Relaxed structures from a DFT study of these cases:
- the reaction O-H* + Hf(MeCp)2Me(OMe) → O-Hf(MeCp)2Me* + MeOH (Hf(MeCp)2Me(OMe) = methoxo(methyl)bis(methylcyclopentadienyl)hafnium) at a full inhibitor layer of acetic acid (bound by AcOH + OH* → C2H3O2* + H2O; 3.4 per nm²), less one molecule per cell, on amorphous SiO2 with 4.1 OH per nm²
- the reaction O-H* + Hf(MeCp)2Me(OMe) → O-Hf(MeCp)2(OMe)* + CH4 (Hf(MeCp)2Me(OMe) = methoxo(methyl)bis(methylcyclopentadienyl)hafnium) at a full inhibitor layer of acetic acid (bound by AcOH + OH* → C2H3O2* + H2O; 3.4 per nm²), less one molecule per cell, on amorphous SiO2 with 4.1 OH per nm²
- methoxo(methyl)bis(methylcyclopentadienyl)hafnium adsorbed on a full inhibitor layer of acetic acid (bound by AcOH + OH* → C2H3O2* + H2O; 3.4 per nm²), less one molecule per cell, on amorphous SiO2 with 4.1 OH per nm²
- the reaction [C2H3O2]* + Hf(MeCp)2Me(OMe) → Me* + [C2H3O2]Hf(MeCp)2(OMe) (Hf(MeCp)2Me(OMe) = methoxo(methyl)bis(methylcyclopentadienyl)hafnium) at a full inhibitor layer of acetic acid (bound by AcOH + OH* → C2H3O2* + H2O; 3.4 per nm²), less one molecule per cell, on amorphous SiO2 with 4.1 OH per nm²
- the reaction O-H* + Hf(MeCp)2Me(OMe) → O-Hf(MeCp)2Me* + MeOH (Hf(MeCp)2Me(OMe) = methoxo(methyl)bis(methylcyclopentadienyl)hafnium) at a full inhibitor layer of acetic acid (bound by AcOH + OH* → C2H3O2* + H2O; 3.4 per nm²) on amorphous SiO2 with 4.1 OH per nm²
- the reaction O-H* + Hf(MeCp)2Me(OMe) → O-Hf(MeCp)2(OMe)* + CH4 (Hf(MeCp)2Me(OMe) = methoxo(methyl)bis(methylcyclopentadienyl)hafnium) at a full inhibitor layer of acetic acid (bound by AcOH + OH* → C2H3O2* + H2O; 3.4 per nm²) on amorphous SiO2 with 4.1 OH per nm²
- the reaction [C2H3O2]* + Hf(MeCp)2Me(OMe) → Me* + [C2H3O2]Hf(MeCp)2(OMe) (Hf(MeCp)2Me(OMe) = methoxo(methyl)bis(methylcyclopentadienyl)hafnium) at a full inhibitor layer of acetic acid (bound by AcOH + OH* → C2H3O2* + H2O; 3.4 per nm²) on amorphous SiO2 with 4.1 OH per nm²
- methoxo(methyl)bis(methylcyclopentadienyl)hafnium adsorbed on a full inhibitor layer of acetic acid (bound by AcOH + OH* → C2H3O2* + H2O; 3.4 per nm²) on amorphous SiO2 with 4.1 OH per nm²

They can include metastable forms and reference structures, such as a clean host or a free molecule. Learned potentials proposed many of the starting structures, and made any amorphous part.

A slab (C22H40HfO65Si29), relaxed in r2SCAN+rVV10 with the first 34 atoms held:
157
Lattice="12.0481 0 0 -0.1842 12.0409 0 0 0 30" pbc="T T F"
H 6.495 8.504 6
H 1.397 2.37 6.221
H 5.891 4.253 6.189
H 11.44 11.547 6.236
O 0.269 11.591 6.618
O 0.771 2.226 6.933
O 8.161 3.645 7.092
H 10.633 4.226 7.212
Si 6.606 3.958 7.436
Si 6.571 8.685 7.449
Si 0.771 0.764 7.654
O 7.192 10.182 7.744
H 2.94 4.14 7.884
Si 9.444 3.98 8.027
O 5.941 2.668 8.148
O 7.549 7.546 8.092
O 5.076 8.57 8.086
O 2.237 0.405 8.21
O 6.488 5.182 8.481
O 9.145 0.083 8.704
O 11.695 0.874 8.784
O 9.067 5.368 8.81
O 3.884 10.753 8.875
O 9.703 2.679 8.951
Si 7.654 6.183 8.968
Si 7.948 10.878 9.001
Si 3.326 0.06 9.346
Si 10.2 1.178 9.301
Si 4.285 9.267 9.312
O 8.806 9.659 9.647
O 2.968 8.441 9.835
O 6.863 11.426 10.101
O 5.329 9.28 10.562
O 2.308 11.819 10.685
Si 2.999 4.3 9.326
O 3.009 5.895 9.462
O 4.472 1.163 9.662
Si 5.351 2.523 9.656
O 4.365 3.746 9.987
O 1.784 3.59 10.132
O 7.32 6.455 10.526
Si 2.847 7.022 10.578
O 6.535 2.663 10.763
O 10.337 1.104 10.906
Si 9.2 9.483 11.218
O 1.413 6.772 11.295
O 10.685 10.011 11.493
O 11.738 3.282 11.576
O 4.135 7.036 11.582
Si 1.31 3.319 11.662
O 9.007 7.974 11.745
Si 7.109 11.494 11.709
O 9.044 3.185 11.761
Si 10.455 2.37 11.927
Si 4.975 8.4 11.918
Si 7.595 2.479 11.967
Si 7.673 7.079 11.969
Si 1.995 0.296 12.126
O 7.894 0.896 12.056
O 8.196 10.388 12.094
O 1.967 1.925 12.203
O 0.312 11.822 12.344
O 6.409 7.958 12.522
O 1.763 4.567 12.618
O 5.876 11.268 12.738
Si 1.231 6.103 12.776
Si 11.415 10.612 12.803
O 4 9.255 12.882
O 7.98 5.938 13.06
O 2.736 11.619 13.248
O 10.723 1.818 13.412
O 7.046 2.872 13.449
O 11.77 6.062 13.391
O 0.23 9.365 13.357
O 1.972 7.237 13.69
Si 3.347 10.289 13.945
O 10.375 11.255 13.885
H 5.502 5.102 14.092
Si 1.152 8.483 14.355
Si 5.886 11.387 14.374
Si 10.242 0.705 14.477
O 9.17 4.234 14.624
Si 8.549 5.723 14.558
H 5.054 6.711 14.64
O 8.671 1.028 14.741
Si 7.332 1.928 14.748
O 6.107 0.885 14.8
Si 11.312 6.488 14.902
O 9.734 6.799 14.884
O 2.274 9.514 14.888
O 7.135 10.464 14.932
O 4.516 10.772 14.937
C 5.16 5.672 14.959
H 4.2 5.3 15.307
O 0.109 7.793 15.396
H 9.454 3.897 15.494
O 1.656 5.068 15.563
O 7.434 6.019 15.704
H 9.373 9.496 15.729
O 11.027 0.821 15.883
O 11.519 5.253 15.996
O 7.216 2.779 16.145
C 6.168 5.607 16.059
C 0.694 4.697 16.193
C 7.575 10.521 16.221
H 10.614 1.423 16.516
H 8.14 8.505 16.49
H 4.559 9.189 16.498
C 8.611 9.492 16.508
H 0.506 2.66 16.666
H 2.317 11.323 16.795
H 2.866 7.138 16.9
O 9.267 2.89 17.035
O 7.136 11.326 17.006
C 8.064 2.782 17.194
C 0.695 3.598 17.199
O 5.96 5.278 17.189
C 4.515 8.564 17.374
H 9.05 9.67 17.485
C 3.619 7.491 17.593
H 1.677 3.523 17.659
H 4.832 11.527 17.733
C 2.604 11.447 17.83
H 11.958 3.732 17.941
H -0.117 11.041 17.918
H 0.634 6.934 18.007
H 11.42 8.16 18.183
C 3.929 11.565 18.323
H 6.792 1.743 18.507
C 7.371 2.669 18.498
C 5.323 8.697 18.533
H 6.664 3.497 18.579
C 0.245 7.714 18.676
H 6.089 9.442 18.69
H 12.035 0.5 18.839
C 0.213 11.526 18.837
C 3.858 6.959 18.879
O 1.204 8.677 18.945
C 1.702 11.557 18.921
H 3.725 4.858 19.188
H 2.159 5.673 19.158
Hf 2.998 9.361 19.171
H 8.088 2.686 19.313
C 3.195 5.769 19.485
C 4.908 7.714 19.457
H -0.09 7.235 19.604
H 11.827 10.986 19.68
C 3.853 11.689 19.723
C 2.48 11.679 20.09
H 5.312 7.56 20.446
H 4.688 11.758 20.405
H 3.201 5.817 20.575
H 2.096 11.749 21.096
C 3.076 9.011 21.399
H 3.056 7.944 21.642
H 3.96 9.434 21.888
H 2.2 9.465 21.875

A slab (C22H40HfO65Si29), relaxed in r2SCAN+rVV10 with the first 34 atoms held:
157
Lattice="12.0481 0 0 -0.1842 12.0409 0 0 0 30" pbc="T T F"
H 6.495 8.504 6
H 1.397 2.37 6.221
H 5.891 4.253 6.189
H 11.44 11.547 6.236
O 0.269 11.591 6.618
O 0.771 2.226 6.933
O 8.161 3.645 7.092
H 10.633 4.226 7.212
Si 6.606 3.958 7.436
Si 6.571 8.685 7.449
Si 0.771 0.764 7.654
O 7.192 10.182 7.744
H 2.94 4.14 7.884
Si 9.444 3.98 8.027
O 5.941 2.668 8.148
O 7.549 7.546 8.092
O 5.076 8.57 8.086
O 2.237 0.405 8.21
O 6.488 5.182 8.481
O 9.145 0.083 8.704
O 11.695 0.874 8.784
O 9.067 5.368 8.81
O 3.884 10.753 8.875
O 9.703 2.679 8.951
Si 7.654 6.183 8.968
Si 7.948 10.878 9.001
Si 3.326 0.06 9.346
Si 10.2 1.178 9.301
Si 4.285 9.267 9.312
O 8.806 9.659 9.647
O 2.968 8.441 9.835
O 6.863 11.426 10.101
O 5.329 9.28 10.562
O 2.308 11.819 10.685
Si 3.002 4.303 9.329
O 3.009 5.897 9.474
O 4.471 1.164 9.662
Si 5.354 2.52 9.658
O 4.367 3.745 9.988
O 1.786 3.611 10.147
O 7.311 6.463 10.521
Si 2.852 7.027 10.584
O 6.534 2.654 10.771
O 10.333 1.095 10.905
Si 9.209 9.479 11.212
O 1.413 6.799 11.303
O 10.697 10.007 11.463
O 11.733 3.27 11.566
O 4.135 7.041 11.592
Si 1.299 3.319 11.667
O 9.014 7.967 11.74
Si 7.111 11.479 11.711
O 9.044 3.172 11.755
Si 10.453 2.355 11.933
Si 4.976 8.409 11.921
Si 7.599 2.463 11.971
Si 7.673 7.084 11.962
Si 2.002 0.299 12.129
O 7.892 0.881 12.064
O 8.199 10.373 12.089
O 1.983 1.933 12.199
O 0.312 11.844 12.34
O 6.41 7.961 12.524
O 1.712 4.578 12.645
O 5.884 11.237 12.747
Si 1.177 6.118 12.762
Si 11.413 10.624 12.776
O 3.992 9.255 12.883
O 7.97 5.928 13.042
O 11.705 6.11 13.35
O 0.27 9.383 13.296
O 2.743 11.624 13.257
O 10.732 1.813 13.414
O 7.066 2.855 13.458
O 1.916 7.18 13.762
O 10.338 11.243 13.827
Si 3.352 10.288 13.958
H 5.618 4.775 14.065
H 5.14 6.446 14.316
Si 1.131 8.505 14.347
Si 5.903 11.359 14.384
Si 10.282 0.694 14.494
Si 8.553 5.685 14.526
O 9.246 4.235 14.585
H 0.821 2.534 14.677
O 6.13 0.864 14.793
O 8.704 1.026 14.769
Si 7.359 1.908 14.76
C 5.219 5.472 14.803
Si 11.275 6.538 14.87
O 9.688 6.807 14.886
O 2.276 9.5 14.883
O 7.164 10.455 14.943
O 4.529 10.751 14.952
H 2.467 2.029 15.124
H 4.234 5.155 15.134
O 0.021 7.882 15.361
C 1.58 2.576 15.465
H 9.417 3.873 15.488
H 1.837 3.627 15.62
O 7.43 5.913 15.69
H 9.521 9.738 15.739
O 11.046 0.738 15.878
O 11.761 5.346 15.883
C 6.133 5.585 15.981
O 7.19 2.797 16.125
H 11.839 1.282 16.186
C 7.625 10.564 16.225
H 8.378 8.594 16.412
C 8.744 9.62 16.496
H 4.297 1.04 16.571
O 1.052 2.022 16.651
H 2.253 11.169 16.942
O 7.149 11.348 17.006
O 9.164 3.296 17.053
H 3.546 3.582 17.096
O 5.81 5.459 17.127
C 8.002 2.967 17.192
C -0.032 5.436 17.229
H 0.555 11.039 17.419
C 4.088 1.462 17.543
H 9.143 9.799 17.49
O 0.977 4.975 17.678
H 10.837 7.144 17.707
C 3.702 2.793 17.814
H 9.976 5.609 17.822
C 1.56 11.292 17.78
C 10.931 6.1 18.018
H 4.312 10.797 18.065
H 10.754 0.548 18.272
Hf 1.712 1.399 18.433
H 6.937 1.722 18.51
C 7.317 2.746 18.486
H 6.447 3.405 18.539
H 1.834 10.546 18.531
H 11.14 3.149 18.674
C 4.167 0.753 18.77
C 4.485 11.402 18.954
C 11.365 0.978 19.052
H 11.165 6.06 19.078
H 5.565 11.413 19.128
C 3.5 2.917 19.204
C 11.582 2.357 19.258
H 8 2.926 19.31
H 3.204 3.818 19.715
C 3.79 1.656 19.794
H 4.011 10.912 19.805
C 0.092 0.27 20
H -0.028 11.239 20.092
H 0.983 4.597 20.231
C 0.447 2.52 20.33
C 0.785 1.216 20.785
H 3.761 1.426 20.849
C 0.836 3.811 20.973
H 1.456 0.996 21.602
H 1.753 3.707 21.555
H 0.051 4.139 21.661

A slab (C22H40HfO65Si29), relaxed in r2SCAN+rVV10 with the first 34 atoms held:
157
Lattice="12.0481 0 0 -0.1842 12.0409 0 0 0 30" pbc="T T F"
H 6.495 8.504 6
H 1.397 2.37 6.221
H 5.891 4.253 6.189
H 11.44 11.547 6.236
O 0.269 11.591 6.618
O 0.771 2.226 6.933
O 8.161 3.645 7.092
H 10.633 4.226 7.212
Si 6.606 3.958 7.436
Si 6.571 8.685 7.449
Si 0.771 0.764 7.654
O 7.192 10.182 7.744
H 2.94 4.14 7.884
Si 9.444 3.98 8.027
O 5.941 2.668 8.148
O 7.549 7.546 8.092
O 5.076 8.57 8.086
O 2.237 0.405 8.21
O 6.488 5.182 8.481
O 9.145 0.083 8.704
O 11.695 0.874 8.784
O 9.067 5.368 8.81
O 3.884 10.753 8.875
O 9.703 2.679 8.951
Si 7.654 6.183 8.968
Si 7.948 10.878 9.001
Si 3.326 0.06 9.346
Si 10.2 1.178 9.301
Si 4.285 9.267 9.312
O 8.806 9.659 9.647
O 2.968 8.441 9.835
O 6.863 11.426 10.101
O 5.329 9.28 10.562
O 2.308 11.819 10.685
Si 3.001 4.303 9.331
O 2.993 5.898 9.473
O 4.471 1.166 9.664
Si 5.357 2.522 9.662
O 4.372 3.75 9.985
O 1.793 3.596 10.152
O 7.306 6.477 10.508
Si 2.846 7.026 10.59
O 6.534 2.651 10.784
O 10.337 1.098 10.908
Si 9.208 9.494 11.215
O 1.418 6.781 11.326
O 10.684 10.054 11.483
O 11.741 3.262 11.579
O 4.144 7.032 11.58
Si 1.309 3.316 11.676
O 9.032 7.978 11.726
Si 7.108 11.49 11.712
O 9.047 3.172 11.782
Si 10.456 2.354 11.941
Si 7.694 7.085 11.942
Si 4.994 8.388 11.92
Si 7.596 2.468 11.992
Si 2.019 0.296 12.13
O 7.902 0.885 12.073
O 8.187 10.375 12.096
O 1.991 1.928 12.212
O 0.335 11.837 12.381
O 6.432 7.95 12.518
O 1.725 4.567 12.651
Si 1.205 6.107 12.8
Si 11.413 10.63 12.804
O 5.878 11.271 12.751
O 4.024 9.234 12.898
O 8.048 5.9 12.966
O 2.789 11.607 13.22
O 0.225 9.363 13.325
O 10.73 1.818 13.431
O 11.739 6.081 13.42
O 7.061 2.851 13.482
O 1.943 7.22 13.74
Si 3.37 10.277 13.946
O 10.374 11.262 13.892
Si 1.136 8.501 14.351
Si 5.899 11.377 14.387
Si 10.277 0.719 14.528
Si 8.506 5.765 14.503
H 1.453 1.207 14.717
O 9.088 4.288 14.727
O 6.139 0.868 14.843
O 8.706 1.044 14.815
Si 7.358 1.932 14.797
O 9.663 6.87 14.849
Si 11.246 6.564 14.904
O 2.261 9.532 14.867
O 7.171 10.469 14.928
O 4.533 10.752 14.956
O 7.124 6.177 15.324
H 3.065 1.062 15.447
O 0.057 7.862 15.396
C 2.038 1.395 15.623
H 9.342 3.982 15.626
H 2.039 2.476 15.788
O 1.53 4.992 15.767
O 11.001 0.862 15.942
H 9.542 9.916 15.893
O 11.393 5.393 16.06
H 11.949 0.69 16.19
O 7.189 2.774 16.201
H 8.468 8.584 16.221
C 7.53 10.488 16.239
C 0.509 4.783 16.377
H 4.822 5.944 16.529
C 8.699 9.609 16.516
O 1.441 0.708 16.706
C 6.941 6.094 16.659
H 5.418 7.575 16.75
H 11.792 2.982 17.144
O 9.231 3.07 17.091
C 5.571 6.537 17.058
O 6.935 11.153 17.053
C 8.056 2.834 17.247
H 4.931 0.444 17.272
H 3.416 10.195 17.349
H 3.486 2.701 17.419
O 7.809 5.707 17.403
C 0.331 3.83 17.507
H 1.771 9.572 17.516
H 8.958 9.654 17.57
H 11.145 10.848 17.745
H 1.294 3.483 17.87
C 2.559 10.134 18.027
C 4.412 0.817 18.144
H 5.443 6.444 18.133
C 3.656 2.004 18.226
H 11.794 4.297 18.3
Hf 1.987 0.141 18.545
H 11.083 1.357 18.493
H 7.131 1.515 18.591
C 7.402 2.574 18.555
H 6.474 3.14 18.632
C 11.521 11.271 18.664
H 2.866 9.543 18.896
H 5.177 10.364 18.971
C 11.597 0.587 19.051
C 4.403 0.188 19.417
H 8.081 2.819 19.366
C 3.125 2.1 19.532
H 0.471 9.546 19.653
C 0.208 10.592 19.661
C 5.016 11.032 19.814
H 2.511 2.901 19.915
H 6.002 11.345 20.17
C 0.222 0.759 20.284
C 3.594 0.977 20.267
H 0.121 2.893 20.515
H 4.531 10.477 20.62
C 0.565 11.532 20.652
C 0.225 1.994 21.124
H 3.393 0.771 21.308
H 1.127 11.324 21.552
H 1.136 2.082 21.719
H 11.431 1.973 21.822

A slab (C8H20O64Si29), relaxed in r2SCAN+rVV10 with the first 34 atoms held:
121
Lattice="12.0481 0 0 -0.1842 12.0409 0 0 0 27.5" pbc="T T F"
H 6.495 8.504 6
H 1.397 2.37 6.221
H 5.891 4.253 6.189
H 11.44 11.547 6.235
O 0.269 11.591 6.618
O 0.771 2.226 6.933
O 8.161 3.645 7.092
H 10.633 4.226 7.212
Si 6.606 3.958 7.436
Si 6.571 8.685 7.449
Si 0.771 0.764 7.654
O 7.192 10.182 7.743
H 2.94 4.14 7.884
Si 9.444 3.98 8.027
O 5.941 2.668 8.148
O 7.549 7.546 8.092
O 5.076 8.57 8.086
O 2.237 0.405 8.21
O 6.488 5.182 8.481
O 9.145 0.083 8.704
O 11.695 0.874 8.784
O 9.067 5.368 8.81
O 3.884 10.753 8.875
O 9.703 2.679 8.951
Si 7.654 6.183 8.968
Si 7.948 10.878 9
Si 3.326 0.06 9.347
Si 10.2 1.178 9.301
Si 4.285 9.267 9.312
O 8.806 9.659 9.647
O 2.968 8.441 9.835
O 6.863 11.426 10.101
O 5.329 9.28 10.562
O 2.308 11.819 10.685
Si 3.001 4.3 9.329
O 2.991 5.894 9.477
O 4.469 1.165 9.663
Si 5.354 2.522 9.66
O 4.372 3.751 9.984
O 1.793 3.579 10.137
O 7.305 6.473 10.51
Si 2.843 7.026 10.59
O 6.531 2.647 10.78
O 10.337 1.099 10.906
Si 9.208 9.488 11.211
O 1.412 6.789 11.32
O 10.695 10.022 11.471
O 11.737 3.276 11.563
O 4.138 7.037 11.584
Si 1.308 3.316 11.663
O 9.022 7.977 11.727
Si 7.112 11.489 11.712
O 9.041 3.18 11.76
Si 10.452 2.37 11.919
Si 7.686 7.083 11.947
Si 4.985 8.395 11.922
Si 7.595 2.469 11.985
Si 2.012 0.297 12.132
O 7.904 0.887 12.074
O 8.204 10.385 12.091
O 1.971 1.925 12.211
O 0.327 11.826 12.363
O 6.424 7.951 12.519
O 1.737 4.57 12.622
Si 1.213 6.105 12.794
Si 11.419 10.612 12.785
O 5.886 11.259 12.752
O 4.005 9.25 12.887
O 8.056 5.908 12.975
O 0.229 9.364 13.347
O 2.757 11.62 13.255
O 10.722 1.828 13.408
O 11.748 6.082 13.41
O 7.073 2.856 13.476
O 1.958 7.225 13.724
O 10.368 11.253 13.863
Si 3.366 10.284 13.956
Si 1.146 8.489 14.357
Si 5.907 11.372 14.391
Si 10.268 0.711 14.474
Si 8.527 5.753 14.506
O 9.108 4.273 14.708
O 6.157 0.866 14.825
O 8.727 1.059 14.827
Si 7.363 1.937 14.791
Si 11.273 6.528 14.912
O 9.691 6.841 14.875
O 2.264 9.527 14.89
O 7.179 10.466 14.932
O 4.539 10.747 14.954
O 7.149 6.158 15.336
O 0.082 7.83 15.403
H 9.374 3.963 15.602
O 1.56 4.945 15.572
H 9.548 9.836 15.821
O 11.096 0.838 15.864
H 11.88 0.293 15.957
O 11.451 5.327 16.035
O 7.2 2.787 16.186
C 0.584 4.688 16.235
C 7.578 10.511 16.235
H 8.44 8.57 16.263
C 8.725 9.596 16.497
H 4.863 5.896 16.569
C 6.979 6.072 16.672
H 5.444 7.536 16.762
H 11.862 2.875 16.992
O 7.037 11.221 17.044
O 9.252 3.032 17.067
C 5.609 6.506 17.082
C 8.071 2.84 17.229
C 0.494 3.667 17.314
O 7.855 5.688 17.408
H 1.48 3.26 17.521
H 9.038 9.676 17.534
H 0.053 4.108 18.208
H 5.495 6.426 18.159
C 7.401 2.632 18.539
H 7.075 1.59 18.589
H 6.513 3.259 18.602
H 8.088 2.854 19.35

A slab (C8H20O64Si29), relaxed in r2SCAN+rVV10 with the first 34 atoms held:
121
Lattice="12.0481 0 0 -0.1842 12.0409 0 0 0 27.5" pbc="T T F"
H 6.495 8.504 6
H 1.397 2.37 6.221
H 5.891 4.253 6.189
H 11.44 11.547 6.235
O 0.269 11.591 6.618
O 0.771 2.226 6.933
O 8.161 3.645 7.092
H 10.633 4.226 7.212
Si 6.606 3.958 7.436
Si 6.571 8.685 7.449
Si 0.771 0.764 7.654
O 7.192 10.182 7.743
H 2.94 4.14 7.884
Si 9.444 3.98 8.027
O 5.941 2.668 8.148
O 7.549 7.546 8.092
O 5.076 8.57 8.086
O 2.237 0.405 8.21
O 6.488 5.182 8.481
O 9.145 0.083 8.704
O 11.695 0.874 8.784
O 9.067 5.368 8.81
O 3.884 10.753 8.875
O 9.703 2.679 8.951
Si 7.654 6.183 8.968
Si 7.948 10.878 9
Si 3.326 0.06 9.347
Si 10.2 1.178 9.301
Si 4.285 9.267 9.312
O 8.806 9.659 9.647
O 2.968 8.441 9.835
O 6.863 11.426 10.101
O 5.329 9.28 10.562
O 2.308 11.819 10.685
Si 3.01 4.296 9.326
O 3.03 5.892 9.449
O 4.47 1.161 9.657
Si 5.353 2.515 9.655
O 4.374 3.742 9.99
O 1.797 3.601 10.145
O 7.314 6.452 10.524
Si 2.862 7.018 10.561
O 6.533 2.63 10.765
O 10.323 1.095 10.904
O 1.409 6.791 11.246
Si 9.198 9.479 11.22
O 11.719 3.278 11.523
O 10.673 10.019 11.52
O 4.138 7.028 11.577
O 9.022 3.179 11.747
Si 1.285 3.311 11.659
O 9.009 7.964 11.737
Si 7.099 11.476 11.713
Si 10.438 2.374 11.909
Si 4.972 8.399 11.917
Si 7.587 2.452 11.973
Si 7.672 7.076 11.964
Si 1.991 0.284 12.135
O 7.893 0.871 12.089
O 8.178 10.362 12.093
O 1.948 1.921 12.206
O 0.308 11.813 12.36
O 6.404 7.947 12.524
O 1.682 4.581 12.626
Si 1.158 6.126 12.703
O 5.862 11.23 12.733
Si 11.382 10.633 12.839
O 3.978 9.231 12.879
O 7.987 5.933 13.053
O 11.675 6.167 13.256
O 2.732 11.596 13.254
O 10.712 1.862 13.396
O 7.036 2.85 13.449
O 0.177 9.372 13.412
O 1.909 7.184 13.699
O 10.334 11.302 13.896
Si 3.342 10.263 13.96
H 5.603 4.753 14.114
H 5.079 6.419 14.296
Si 1.116 8.463 14.366
Si 5.893 11.338 14.374
Si 10.29 0.773 14.509
Si 8.509 5.699 14.562
O 9.088 4.204 14.694
O 6.145 0.838 14.781
Si 7.329 1.927 14.768
C 5.184 5.469 14.824
Si 11.295 6.452 14.823
O 8.728 1.124 14.852
O 9.717 6.738 14.933
O 2.264 9.469 14.886
O 7.166 10.441 14.914
O 4.526 10.721 14.944
H 4.212 5.129 15.169
O 0.08 7.736 15.4
H 9.202 3.883 15.624
O 11.772 5.087 15.594
O 7.372 6.049 15.681
H 9.462 9.628 15.729
O 11.209 0.862 15.816
C 6.098 5.648 15.992
O 7.042 2.814 16.118
H 11.428 1.723 16.211
C 7.591 10.516 16.214
H 8.287 8.534 16.433
C 8.688 9.548 16.493
C 11.676 4.546 16.834
O 11.909 3.376 16.986
O 7.097 11.282 17
O 5.796 5.515 17.143
C 7.768 2.992 17.24
O 8.92 3.373 17.191
H 9.098 9.727 17.482
H 10.264 5.854 17.72
C 11.278 5.495 17.917
H 11.94 6.362 17.921
H 6.664 1.67 18.446
C 7.005 2.707 18.478
H 6.122 3.348 18.493
H 11.296 4.99 18.877
H 7.623 2.883 19.353

A slab (C8H20O64Si29), relaxed in r2SCAN+rVV10 with the first 34 atoms held:
121
Lattice="12.0481 0 0 -0.1842 12.0409 0 0 0 27.5" pbc="T T F"
H 6.495 8.504 6
H 1.397 2.37 6.221
H 5.891 4.253 6.189
H 11.44 11.547 6.235
O 0.269 11.591 6.618
O 0.771 2.226 6.933
O 8.161 3.645 7.092
H 10.633 4.226 7.212
Si 6.606 3.958 7.436
Si 6.571 8.685 7.449
Si 0.771 0.764 7.654
O 7.192 10.182 7.743
H 2.94 4.14 7.884
Si 9.444 3.98 8.027
O 5.941 2.668 8.148
O 7.549 7.546 8.092
O 5.076 8.57 8.086
O 2.237 0.405 8.21
O 6.488 5.182 8.481
O 9.145 0.083 8.704
O 11.695 0.874 8.784
O 9.067 5.368 8.81
O 3.884 10.753 8.875
O 9.703 2.679 8.951
Si 7.654 6.183 8.968
Si 7.948 10.878 9
Si 3.326 0.06 9.347
Si 10.2 1.178 9.301
Si 4.285 9.267 9.312
O 8.806 9.659 9.647
O 2.968 8.441 9.835
O 6.863 11.426 10.101
O 5.329 9.28 10.562
O 2.308 11.819 10.685
Si 3.01 4.296 9.326
O 3.031 5.892 9.449
O 4.47 1.161 9.657
Si 5.353 2.515 9.655
O 4.374 3.742 9.99
O 1.797 3.601 10.145
O 7.314 6.452 10.524
Si 2.862 7.018 10.561
O 6.533 2.63 10.765
O 10.323 1.095 10.904
O 1.409 6.791 11.245
Si 9.197 9.479 11.22
O 11.719 3.278 11.523
O 10.672 10.019 11.521
O 4.137 7.028 11.578
O 9.022 3.18 11.746
Si 1.285 3.311 11.659
O 9.009 7.964 11.737
Si 7.099 11.476 11.713
Si 10.438 2.374 11.908
Si 4.972 8.399 11.917
Si 7.588 2.453 11.973
Si 7.672 7.076 11.964
Si 1.99 0.285 12.134
O 7.893 0.871 12.089
O 8.178 10.363 12.093
O 1.949 1.921 12.206
O 0.307 11.814 12.359
O 6.404 7.946 12.524
O 1.682 4.581 12.626
Si 1.158 6.126 12.703
O 5.862 11.231 12.733
Si 11.382 10.634 12.839
O 3.979 9.232 12.88
O 7.987 5.932 13.053
O 11.674 6.168 13.256
O 2.731 11.595 13.254
O 10.711 1.862 13.396
O 7.037 2.851 13.448
O 0.179 9.373 13.411
O 1.908 7.184 13.698
O 10.333 11.303 13.896
Si 3.342 10.263 13.96
H 5.602 4.749 14.117
H 5.084 6.417 14.293
Si 1.117 8.464 14.366
Si 5.893 11.34 14.374
Si 10.289 0.773 14.51
Si 8.508 5.7 14.562
O 9.087 4.205 14.697
O 6.145 0.84 14.78
Si 7.33 1.928 14.767
C 5.184 5.469 14.824
Si 11.294 6.453 14.822
O 8.728 1.125 14.853
O 9.716 6.739 14.933
O 2.265 9.469 14.887
O 7.165 10.443 14.915
O 4.526 10.723 14.944
H 4.21 5.133 15.169
O 0.08 7.738 15.399
H 9.2 3.887 15.628
O 11.772 5.088 15.593
O 7.372 6.05 15.681
H 9.46 9.629 15.739
O 11.209 0.862 15.816
C 6.098 5.648 15.992
O 7.042 2.817 16.116
H 11.429 1.723 16.21
C 7.587 10.516 16.216
H 8.279 8.532 16.426
C 8.681 9.545 16.496
C 11.674 4.546 16.833
O 11.904 3.376 16.984
O 7.093 11.283 17.001
O 5.797 5.513 17.143
C 7.763 2.994 17.241
O 8.913 3.381 17.197
H 9.084 9.717 17.49
H 10.277 5.875 17.713
C 11.281 5.496 17.917
H -0.088 6.35 17.932
H 6.667 1.657 18.437
C 6.998 2.697 18.475
H 6.108 3.329 18.487
H 11.283 4.985 18.874
H 7.609 2.877 19.354
